Relaxed structures from a DFT study of interstitial Si near the interface of SiO2 on Si3N4

They can include metastable forms and reference structures, such as a clean host or a free molecule. Learned potentials proposed many of the starting structures, and made any amorphous part.

A periodic cell (H11N81O75Si98, charge +2), relaxed in r2SCAN:
265
Lattice="11.3 0 0 0 11.3 0 0.0291 0.0511 25.4063" pbc="T T T"
Si 0.998 7.909 0.003
O 6.272 10.076 0.16
O 10.454 10.506 0.227
Si 6.822 8.552 0.266
Si 3.15 9.674 0.342
O 9.016 5.779 0.387
N 1.77 6.468 0.41
N 10.668 7.816 0.433
Si 9.546 2.151 0.635
O 4.918 5.891 0.782
N 4.142 8.324 0.854
N 1.607 9.237 0.924
Si 6.061 4.774 1.005
Si 1.172 1.947 1.058
N 8.165 2.95 1.113
N 3.7 11.089 1.12
O 10.957 2.992 1.166
Si 3.444 3.821 1.293
Si 5.426 10.827 1.269
Si 9.976 6.581 1.413
N 6.152 0.977 1.542
O 2.595 2.45 1.552
N 5.05 3.482 1.677
N 9.217 0.783 1.796
Si 10.579 11.007 1.764
N 6.597 7.894 1.868
Si 7.669 1.48 1.97
Si 1.529 6.141 2.041
N 11.199 5.519 2.067
N 0.608 0.797 2.161
N 7.096 5.199 2.334
N 2.668 4.905 2.353
Si 4.999 8.357 2.41
Si 7.925 3.77 2.645
Si 10.904 3.974 2.611
Si 1.257 9.168 2.617
Si 5.441 2.105 2.664
N 5.173 10.006 2.819
Si 7.385 6.806 2.932
N 9.148 7.04 2.921
N 10.91 9.756 2.86
Si 3.727 10.968 2.911
H 10.2 9.037 2.964
N 1.406 7.53 3.151
N 7.025 2.447 3.32
N 9.44 3.678 3.406
N 0.884 3.244 3.465
H 3.743 6.723 3.515
N 2.343 10.152 3.544
N 4.25 1.244 3.62
H 9.756 0.999 3.658
Si 0.746 1.565 3.78
N 4.405 7.452 3.755
Si 2.265 4.215 3.864
N 10.343 1.329 4.44
Si 9.731 6.848 4.562
N 6.865 6.929 4.583
N 2.319 5.631 4.746
N 1.927 1.098 4.919
Si 1.433 7.022 4.851
Si 9.52 2.943 4.979
N 3.297 3.498 5.017
Si 3.506 1.849 5.116
H 7.398 2.242 5.176
N 11.206 6.424 5.231
Si 5.288 7.102 5.203
Si 1.924 10.66 5.156
N 8.936 5.447 5.424
N 0.334 10.374 5.683
Si 10.289 0.235 5.81
N 8.141 2.456 5.847
N 10.819 3.619 5.761
N 9.054 7.928 5.753
Si 3.253 4.979 5.98
Si 7.88 6.656 5.951
N 4.818 5.63 6.074
H 0.178 3.088 6.312
Si 10.441 5.199 6.277
N 2.074 7.756 6.261
N 3.157 10.167 6.256
N 8.911 10.701 6.293
H 5.617 10.69 6.447
N 5.205 8.262 6.535
N 4.207 1.557 6.661
Si 3.517 8.552 6.851
Si 9.262 9.101 6.915
Si 4.349 11.171 6.987
N 10.799 0.936 7.231
N 2.281 5.227 7.403
N 7.051 6.503 7.411
Si 0.387 10.677 7.415
Si 7.54 2.514 7.478
Si 5.807 5.255 7.465
N 6.119 3.542 7.559
Si 1.935 6.867 7.81
N 7.757 9.198 7.846
Si 8.007 10.941 7.798
N 6.835 0.924 7.92
Si 6.432 8.124 7.881
N 10.77 9.321 7.956
N 1.647 0.29 8.145
Si 4.706 2.584 8.073
N 0.55 3.288 8.242
Si 0.539 1.596 8.4
N 8.993 2.88 8.427
Si 10.253 4.108 8.353
N 3.299 7.726 8.384
Si 1.972 4.128 8.67
N 4.255 10.902 8.709
N 3.267 3.11 8.849
N 4.968 5.525 8.909
N 0.644 7.005 8.971
N 8.947 11.305 9.176
Si 5.706 0.435 9.256
Si 0.258 8.659 9.326
Si 2.621 11.036 9.441
Si 4.409 7.028 9.503
N 5.731 8.152 9.49
Si 9.434 1.621 9.579
N 5.132 1.932 9.698
H 5.376 4.986 9.669
N 10.229 4.973 9.813
N 1.715 9.613 9.853
N 11.12 1.394 9.957
N 1.764 4.889 10.204
Si 0.32 5.835 10.298
N 6.543 10.71 10.282
Si 3.6 2.361 10.423
H 9.632 4.635 10.557
N 2.443 1.06 10.661
Si 8.116 11.288 10.676
N 10.938 8.742 10.912
Si 5.96 9.191 10.855
N 8.474 1.708 10.973
N 3.936 6.544 11.078
H 8.845 7.086 11.13
Si 0.677 0.944 11.376
Si 2.992 5.083 11.394
Si 1.217 9.28 11.475
N 3.721 3.531 11.716
Si 10.019 7.608 11.831
N 11.246 6.344 11.916
O 7.143 8.827 11.934
N 4.55 9.239 11.903
N 8.767 10.872 12.222
Si 3.832 7.716 12.341
N 0.986 10.754 12.267
N 2.103 8.095 12.408
Si 9.125 1.285 12.494
N 10.831 1.7 12.583
O 2.301 5.486 12.817
O 5.64 4.82 12.938
Si 1.236 6.698 12.99
Si 7.516 10.031 13.014
N 6.154 11.146 13.027
Si 4.58 3.605 13.274
Si 4.676 10.321 13.311
N 9.666 8.251 13.371
O 3.315 11.193 13.494
O 5.459 2.311 13.592
H 10.278 9.022 13.62
O 8.09 1.736 13.678
N 4.693 7.13 13.782
Si 1.753 10.824 13.796
Si 6.048 6.036 13.934
O 7.491 6.838 13.914
Si 6.562 1.225 13.968
Si 0.162 1.973 14.134
O 1.246 3.159 14.186
O 0.959 0.644 14.607
O 3.652 3.8 14.631
O 0.915 6.961 14.558
Si 8.447 8.023 14.553
O 1.569 9.508 14.687
N 7.629 9.539 14.663
N 4.904 9.626 14.894
O 10.294 2.258 15.192
O 6.228 5.217 15.332
Si 4.571 8.003 15.274
Si 2.293 3.348 15.427
O 6.44 0.614 15.48
Si 1.588 8.116 15.496
Si 6.332 10.274 15.641
O 3.107 7.739 15.888
O 9.133 7.835 15.999
O 2.455 1.925 16.248
O 5.689 7.461 16.348
O 1.571 4.419 16.459
Si 6.367 6.016 16.73
Si 10.26 2.053 16.791
O 10.542 5.842 16.81
O 0.831 8.312 16.896
O 8.762 1.617 17.146
O 0.097 1.009 17.245
Si 9.334 6.823 17.238
O 6.17 10.022 17.243
O 7.865 6.121 17.344
Si 1.703 0.955 17.372
Si 0.246 4.715 17.39
O 1.984 10.633 17.507
O 10.614 3.416 17.551
O 5.506 5.175 17.77
Si 1.212 9.323 18.117
O 4.69 2.834 18.414
Si 7.987 1.82 18.54
O 7.296 3.285 18.632
Si 5.83 10.815 18.621
O 6.844 0.738 18.717
O 2.256 1.637 18.739
O 9.705 7.526 18.667
O 11.076 9.772 18.733
O 4.377 0.208 18.784
Si 5.817 3.946 18.756
O 0.637 5.15 18.888
Si 3.818 1.687 19.153
O 2.063 8.451 19.225
Si 9.985 8.874 19.53
O 9.076 1.477 19.688
O 8.556 9.572 19.803
O 6.018 9.851 19.922
O 5.714 4.637 20.211
O 3.804 6.59 20.231
Si 0.701 5.011 20.487
Si 2.468 7.497 20.486
O 3.872 2.132 20.712
O 1.761 3.824 20.796
Si 7.342 9.847 20.853
O 1.281 6.466 20.957
O 10.638 8.76 21.029
Si 4.797 5.624 21.094
Si 8.93 0.99 21.22
O 10.572 4.604 21.227
Si 3.084 3.263 21.541
O 7.629 11.333 21.49
O 10.193 0.075 21.665
O 2.835 8.47 21.75
O 8.875 2.426 21.99
O 3.935 4.57 21.992
O 5.761 6.523 22.014
O 7.219 8.728 22.033
Si 10.794 9.953 22.129
Si 9.958 3.58 22.358
O 1.053 10.272 22.465
O 2.609 2.508 22.887
O 11.213 2.707 22.872
Si 6.777 7.41 22.877
Si 2.13 9.19 22.99
O 8.089 6.535 23.314
O 10.029 9.363 23.441
Si 1.283 2.991 23.623
O 9.286 4.311 23.66
O 1.312 4.657 23.794
O 1.22 8.116 23.825
O 3.589 6.557 24.007
O 3.165 9.784 24.111
Si 8.306 5.354 24.406
N 6.06 7.744 24.412
Si 2.456 5.517 24.585
H 9.826 1.749 24.686
O 1.183 1.948 24.891
O 6.872 4.78 24.965
Si 9.892 9.165 25.016
Si 4.637 7.149 25.125
O 3.273 4.239 25.163
O 8.398 8.801 25.395

A periodic cell (H11N81O75Si98, charge +1, net moment 1 μB), relaxed in r2SCAN:
265
Lattice="11.3 0 0 0 11.3 0 0.0291 0.0511 25.4063" pbc="T T T"
Si 0.984 7.889 0.001
O 6.258 10.055 0.161
O 10.484 10.498 0.228
Si 6.824 8.539 0.287
Si 3.143 9.661 0.347
O 9.011 5.774 0.398
N 1.76 6.453 0.413
N 10.658 7.791 0.414
Si 9.542 2.16 0.633
O 4.896 5.871 0.756
N 4.134 8.311 0.861
N 1.6 9.217 0.913
Si 6.048 4.763 0.977
Si 1.144 2.013 1.063
N 8.143 2.943 1.088
N 3.695 11.073 1.119
O 10.911 3.023 1.211
Si 3.434 3.83 1.289
Si 5.419 10.81 1.272
Si 9.96 6.59 1.443
N 6.143 0.963 1.521
O 2.588 2.464 1.552
N 5.04 3.467 1.639
N 9.204 0.781 1.742
Si 10.591 11.035 1.762
N 6.588 7.873 1.879
Si 7.662 1.467 1.953
Si 1.516 6.12 2.049
N 0.629 0.819 2.1
N 11.186 5.516 2.088
N 7.065 5.188 2.302
N 2.663 4.896 2.368
Si 4.997 8.34 2.42
Si 5.428 2.094 2.639
Si 7.891 3.76 2.604
Si 1.267 9.144 2.603
Si 10.85 3.99 2.693
N 10.93 9.716 2.763
N 5.166 9.992 2.821
Si 7.397 6.773 2.936
N 9.116 7.035 2.929
Si 3.717 10.957 2.912
N 1.439 7.509 3.152
N 7.002 2.439 3.297
N 9.354 3.732 3.445
N 0.844 3.225 3.495
H 3.725 6.726 3.532
N 2.348 10.127 3.547
N 4.245 1.234 3.606
H 9.675 1.287 3.731
H 10.614 9.726 3.726
Si 0.711 1.517 3.763
N 4.425 7.422 3.764
Si 2.232 4.182 3.866
N 10.45 1.092 4.346
Si 9.985 7.526 4.42
N 6.886 6.826 4.59
N 2.249 5.586 4.772
N 1.926 1.075 4.905
Si 1.377 6.987 4.853
N 3.291 3.478 5.008
Si 3.492 1.828 5.105
H 7.434 2.034 5.18
Si 9.164 3.547 5.181
N 11.102 6.445 5.188
Si 5.309 7.054 5.208
Si 1.914 10.645 5.159
N 0.332 10.338 5.699
Si 10.257 0.261 5.788
N 10.725 3.645 5.794
N 8.808 5.117 5.769
N 8.126 2.359 5.854
Si 7.918 6.518 5.932
N 9.029 7.82 5.851
Si 3.231 4.953 5.977
H 0.117 2.989 6.093
N 4.797 5.601 6.079
Si 10.48 5.267 6.326
N 2.052 7.72 6.26
N 3.155 10.139 6.251
N 8.913 10.647 6.299
N 5.199 8.238 6.519
H 5.612 10.666 6.455
N 4.197 1.533 6.657
Si 3.506 8.521 6.826
Si 9.234 9.058 6.968
Si 4.338 11.145 6.982
N 10.772 0.896 7.248
N 2.281 5.203 7.418
N 7.026 6.488 7.393
Si 0.352 10.646 7.406
Si 7.523 2.487 7.48
Si 5.799 5.237 7.47
N 6.108 3.522 7.573
Si 1.931 6.842 7.811
Si 7.998 10.92 7.789
N 6.822 0.898 7.925
Si 6.421 8.092 7.862
N 7.733 9.184 7.878
N 10.749 9.287 7.98
N 1.628 0.247 8.143
Si 4.702 2.558 8.069
N 0.565 3.247 8.247
Si 10.287 4.086 8.327
Si 0.53 1.562 8.387
N 8.989 2.875 8.42
N 3.295 7.709 8.374
Si 1.97 4.095 8.671
N 4.246 10.881 8.709
N 3.271 3.087 8.854
N 4.955 5.504 8.916
N 0.656 6.984 8.994
N 8.933 11.293 9.172
Si 5.696 0.41 9.255
Si 0.259 8.634 9.336
Si 2.612 11.011 9.433
Si 4.4 7.011 9.496
N 5.722 8.131 9.486
Si 9.429 1.611 9.562
N 5.13 1.907 9.703
H 5.369 4.968 9.673
N 10.241 4.93 9.813
N 1.715 9.588 9.866
N 11.112 1.367 9.955
N 1.764 4.857 10.212
Si 0.32 5.802 10.3
N 6.532 10.694 10.293
Si 3.599 2.337 10.42
H 9.654 4.567 10.553
N 2.438 1.038 10.662
Si 8.107 11.277 10.667
Si 5.955 9.168 10.845
N 10.937 8.72 10.925
N 8.472 1.695 10.967
N 3.929 6.529 11.078
H 8.845 7.059 11.137
Si 0.675 0.925 11.364
Si 2.991 5.063 11.391
Si 1.214 9.262 11.481
N 3.723 3.511 11.718
Si 10.022 7.581 11.834
N 11.247 6.317 11.923
O 7.134 8.807 11.936
N 4.548 9.221 11.905
N 8.76 10.856 12.216
Si 3.827 7.7 12.338
N 0.979 10.738 12.272
N 2.101 8.081 12.421
Si 9.123 1.269 12.482
N 10.827 1.682 12.582
O 2.307 5.469 12.821
O 5.645 4.805 12.941
Si 1.237 6.678 12.991
Si 7.509 10.016 13.004
N 6.148 11.132 13.03
Si 4.581 3.59 13.267
Si 4.672 10.304 13.306
N 9.669 8.23 13.375
O 3.311 11.177 13.5
O 5.462 2.301 13.601
H 10.271 9.014 13.608
O 8.092 1.718 13.676
N 4.694 7.114 13.784
Si 1.747 10.811 13.794
Si 6.048 6.023 13.934
O 7.492 6.824 13.921
Si 6.563 1.21 13.965
Si 0.16 1.959 14.126
O 1.247 3.144 14.178
O 0.958 0.634 14.611
O 3.654 3.789 14.628
O 0.917 6.943 14.563
Si 8.448 8.015 14.552
O 1.561 9.499 14.694
N 7.627 9.528 14.658
N 4.903 9.613 14.894
O 10.299 2.255 15.191
O 6.23 5.206 15.335
Si 4.57 7.99 15.272
Si 2.292 3.34 15.417
O 6.443 0.602 15.481
Si 1.587 8.102 15.494
Si 6.332 10.262 15.635
O 3.106 7.729 15.889
O 9.125 7.835 16.005
O 2.455 1.921 16.247
O 1.568 4.415 16.446
O 5.686 7.451 16.351
Si 6.368 6.008 16.729
Si 10.264 2.052 16.789
O 10.537 5.838 16.805
O 0.833 8.3 16.898
O 8.765 1.619 17.144
O 0.098 1.007 17.248
Si 9.332 6.821 17.241
O 6.171 10.013 17.24
O 7.864 6.116 17.348
Si 1.704 0.949 17.368
Si 0.247 4.715 17.38
O 1.982 10.628 17.502
O 10.618 3.414 17.55
O 5.507 5.166 17.769
Si 1.215 9.315 18.115
O 4.696 2.829 18.417
Si 7.993 1.814 18.54
O 7.301 3.279 18.637
Si 5.835 10.809 18.617
O 6.847 0.734 18.706
O 2.26 1.63 18.736
O 9.705 7.522 18.67
O 11.079 9.762 18.735
O 4.381 0.204 18.781
Si 5.823 3.943 18.761
O 0.645 5.158 18.872
Si 3.821 1.682 19.154
O 2.077 8.452 19.218
Si 9.987 8.87 19.539
O 9.082 1.465 19.683
O 8.556 9.569 19.802
O 6.021 9.851 19.921
O 5.725 4.641 20.21
O 3.814 6.594 20.231
Si 0.705 5.017 20.474
Si 2.477 7.5 20.486
O 3.872 2.129 20.711
O 1.773 3.834 20.772
O 1.284 6.472 20.941
Si 7.344 9.847 20.857
O 10.634 8.759 21.037
Si 4.808 5.629 21.097
Si 8.937 0.991 21.222
O 10.568 4.615 21.198
Si 3.085 3.268 21.535
O 7.63 11.338 21.484
O 10.193 0.071 21.671
O 2.835 8.474 21.746
O 8.878 2.436 21.974
O 3.945 4.569 21.983
O 5.773 6.527 22.013
O 7.216 8.733 22.035
Si 10.789 9.947 22.149
Si 9.957 3.597 22.342
O 1.051 10.262 22.47
O 11.224 2.731 22.829
O 2.6 2.521 22.877
Si 6.782 7.415 22.891
Si 2.128 9.179 22.998
O 8.1 6.548 23.316
O 10.023 9.361 23.453
Si 1.278 3.037 23.606
O 9.29 4.331 23.639
O 1.317 4.703 23.735
O 1.221 8.097 23.819
O 3.584 6.567 23.998
O 3.166 9.771 24.111
Si 8.314 5.365 24.412
N 6.061 7.738 24.42
Si 2.447 5.532 24.578
H 9.851 1.802 24.675
O 1.153 2.047 24.893
O 6.868 4.784 24.936
Si 9.895 9.165 25.04
Si 4.631 7.149 25.125
O 3.235 4.239 25.155
O 8.393 8.809 25.397

A periodic cell (H11N81O75Si98), relaxed in r2SCAN:
265
Lattice="11.3 0 0 0 11.3 0 0.0291 0.0511 25.4063" pbc="T T T"
O 6.296 10.166 0.132
Si 6.841 8.635 0.223
O 9.006 5.877 0.346
N 1.778 6.512 0.348
Si 3.193 9.749 0.298
O 10.43 10.596 0.308
N 10.696 7.882 0.394
Si 9.558 2.237 0.748
O 4.945 5.939 0.766
N 4.162 8.385 0.805
N 1.641 9.315 0.85
Si 1.163 2.021 1.129
Si 6.093 4.833 1.058
N 3.753 11.157 1.087
O 10.965 3.046 1.289
N 8.225 3.09 1.276
Si 3.454 3.863 1.305
Si 5.483 10.918 1.275
Si 9.983 6.65 1.382
N 6.219 1.058 1.606
O 2.613 2.495 1.583
N 5.062 3.544 1.699
N 9.213 0.864 1.836
N 6.614 7.972 1.802
Si 10.577 11.1 1.871
N 11.182 5.545 1.99
Si 1.51 6.16 1.97
Si 7.712 1.595 2.102
N 0.652 0.839 2.19
N 2.639 4.94 2.332
N 7.088 5.311 2.397
Si 5.018 8.417 2.366
Si 1.296 9.223 2.555
Si 5.457 2.178 2.71
Si 7.959 3.908 2.807
Si 10.897 4.061 2.752
N 10.959 9.763 2.843
N 5.196 10.058 2.79
Si 7.398 6.951 2.94
N 9.16 7.167 2.854
H 10.257 9.036 2.948
Si 3.747 11.018 2.894
N 1.491 7.572 3.019
N 7.01 2.564 3.415
H 3.697 6.808 3.455
N 2.373 10.185 3.517
N 4.281 1.267 3.623
N 0.886 3.309 3.565
N 9.481 3.775 3.635
N 4.409 7.487 3.68
Si 0.728 1.604 3.856
Si 2.298 4.258 3.878
H 9.732 1.831 4.129
N 10.472 1.225 4.448
Si 9.704 6.773 4.483
N 6.84 7.396 4.549
N 2.441 5.696 4.741
Si 1.462 7.048 4.691
N 11.239 6.255 4.803
N 1.972 1.114 4.927
N 3.405 3.522 4.944
N 8.477 5.567 4.966
Si 3.529 1.867 5.119
Si 1.928 10.679 5.147
H 7.444 2.458 5.199
Si 5.268 7.218 5.158
Si 9.064 4.052 5.417
N 0.354 10.39 5.702
Si 10.305 0.273 5.807
H 0.903 4.125 5.816
N 9.235 7.798 5.821
N 8.104 2.733 5.934
Si 3.4 4.976 5.944
Si 7.811 6.825 5.873
N 4.965 5.642 5.954
N 1.988 7.786 6.141
Si 0.197 5.322 6.299
N 3.134 10.163 6.257
N 8.944 10.662 6.302
H 5.597 10.689 6.437
N 5.111 8.265 6.566
N 4.212 1.559 6.68
N 10.017 4.513 6.733
Si 3.399 8.518 6.844
Si 9.316 9.058 6.924
Si 4.326 11.155 6.983
N 10.764 0.863 7.316
Si 5.834 5.269 7.423
N 7.061 6.536 7.366
Si 0.387 10.64 7.42
Si 7.502 2.489 7.54
N 2.617 5.122 7.452
N 6.095 3.538 7.638
Si 1.692 6.688 7.608
N 7.738 9.149 7.798
Si 8.02 10.886 7.786
N 6.842 0.87 7.923
Si 6.369 8.117 7.863
N 10.803 9.267 7.977
Si 4.702 2.565 8.118
N 1.656 0.239 8.168
N 0.587 3.231 8.21
Si 10.226 3.847 8.278
N 3.121 7.639 8.3
Si 0.56 1.548 8.394
N 8.947 2.716 8.511
Si 2.028 4.061 8.638
N 4.25 10.88 8.711
N 3.263 3.002 8.919
N 4.993 5.556 8.868
N 0.668 6.973 9.074
N 8.933 11.18 9.212
Si 5.706 0.389 9.254
Si 0.29 8.599 9.348
Si 4.27 7.009 9.409
N 5.611 8.151 9.453
Si 2.626 10.988 9.458
Si 9.441 1.487 9.614
H 5.467 5.095 9.639
N 5.162 1.881 9.745
N 10.248 4.85 9.654
N 1.727 9.579 9.901
N 11.138 1.338 9.976
N 1.731 4.784 10.189
H 9.376 4.934 10.156
Si 0.29 5.742 10.243
N 6.51 10.647 10.3
Si 3.613 2.282 10.462
N 2.458 0.984 10.717
Si 8.092 11.183 10.694
Si 5.885 9.137 10.834
N 10.928 8.721 10.934
N 8.47 1.587 11.006
N 3.873 6.497 11.03
H 8.834 7.067 11.064
Si 0.689 0.882 11.385
Si 2.954 5.019 11.363
Si 1.202 9.236 11.498
N 3.705 3.477 11.741
Si 10.011 7.557 11.794
N 11.192 6.258 11.879
O 7.056 8.744 11.934
N 4.486 9.189 11.91
Si 3.784 7.646 12.31
N 0.963 10.701 12.308
N 8.728 10.759 12.255
N 2.064 8.03 12.433
Si 9.109 1.174 12.517
N 10.808 1.61 12.612
O 2.264 5.423 12.798
O 5.652 4.749 12.941
Si 1.181 6.621 12.956
Si 7.449 9.942 13.008
N 6.105 11.077 13.043
Si 4.568 3.552 13.271
Si 4.622 10.259 13.312
N 9.642 8.178 13.352
H 10.196 9.009 13.539
O 3.281 11.15 13.546
O 5.445 2.259 13.624
O 8.075 1.633 13.711
N 4.681 7.06 13.756
Si 1.717 10.77 13.827
Si 6.038 5.975 13.922
O 7.488 6.759 13.915
Si 6.535 1.15 13.978
Si 0.148 1.914 14.141
O 1.254 3.084 14.171
O 0.858 6.883 14.538
Si 8.435 7.958 14.539
O 3.647 3.765 14.642
O 0.927 0.585 14.661
O 1.535 9.446 14.709
N 7.58 9.452 14.663
N 4.855 9.555 14.898
O 10.306 2.263 15.214
Si 4.533 7.926 15.244
O 6.212 5.17 15.337
Si 2.282 3.307 15.416
O 6.404 0.536 15.493
Si 1.55 8.03 15.468
Si 6.288 10.195 15.636
O 3.069 7.636 15.849
O 9.121 7.786 15.994
O 2.445 1.896 16.263
O 5.648 7.413 16.34
O 1.539 4.377 16.444
Si 6.339 5.98 16.725
Si 10.258 2.031 16.804
O 10.505 5.792 16.832
O 0.825 8.24 16.892
O 8.751 1.602 17.129
Si 9.308 6.792 17.247
O 6.133 9.963 17.25
O 0.081 0.973 17.264
Si 1.69 0.914 17.368
Si 0.235 4.682 17.399
O 7.831 6.102 17.358
O 1.974 10.591 17.483
O 10.615 3.377 17.596
O 5.47 5.144 17.766
Si 1.215 9.272 18.091
O 4.66 2.81 18.434
Si 7.968 1.802 18.517
O 7.266 3.262 18.602
Si 5.819 10.786 18.613
O 6.833 0.71 18.68
O 2.237 1.585 18.748
O 9.684 7.504 18.674
O 11.085 9.726 18.718
O 4.367 0.182 18.792
Si 5.792 3.924 18.756
O 0.653 5.14 18.882
Si 3.795 1.654 19.169
O 2.083 8.424 19.2
Si 9.982 8.858 19.53
O 9.057 1.488 19.667
O 8.558 9.582 19.764
O 6.023 9.851 19.93
O 5.725 4.622 20.208
O 3.806 6.557 20.214
Si 0.714 5.01 20.487
Si 2.488 7.487 20.477
O 3.851 2.099 20.728
O 1.781 3.825 20.786
Si 7.363 9.852 20.84
O 1.289 6.47 20.946
O 10.616 8.773 21.038
Si 4.808 5.613 21.093
Si 8.953 1.005 21.204
O 10.583 4.61 21.218
O 7.658 11.337 21.476
O 10.234 0.101 21.602
Si 3.083 3.249 21.558
O 2.879 8.476 21.715
O 8.9 2.438 21.974
O 3.958 4.548 21.989
O 5.762 6.545 21.982
O 7.255 8.727 22.003
Si 10.835 9.99 22.113
Si 9.97 3.599 22.371
O 1.112 10.297 22.363
O 2.599 2.509 22.903
O 11.232 2.739 22.878
Si 6.781 7.425 22.863
Si 2.179 9.229 22.949
O 8.072 6.52 23.271
O 10.114 9.487 23.467
O 9.283 4.338 23.648
Si 1.291 3.037 23.654
O 1.355 4.704 23.738
O 1.26 8.168 23.775
O 3.633 6.577 23.98
O 3.209 9.851 24.051
Si 8.303 5.382 24.41
N 6.071 7.807 24.374
Si 2.487 5.553 24.563
H 9.797 1.912 24.767
O 1.164 2.062 24.95
O 6.889 4.795 24.996
Si 9.924 9.27 25.048
Si 4.663 7.193 25.112
O 3.278 4.269 25.164
O 8.411 8.862 25.297
Si 1.054 8.023 25.368
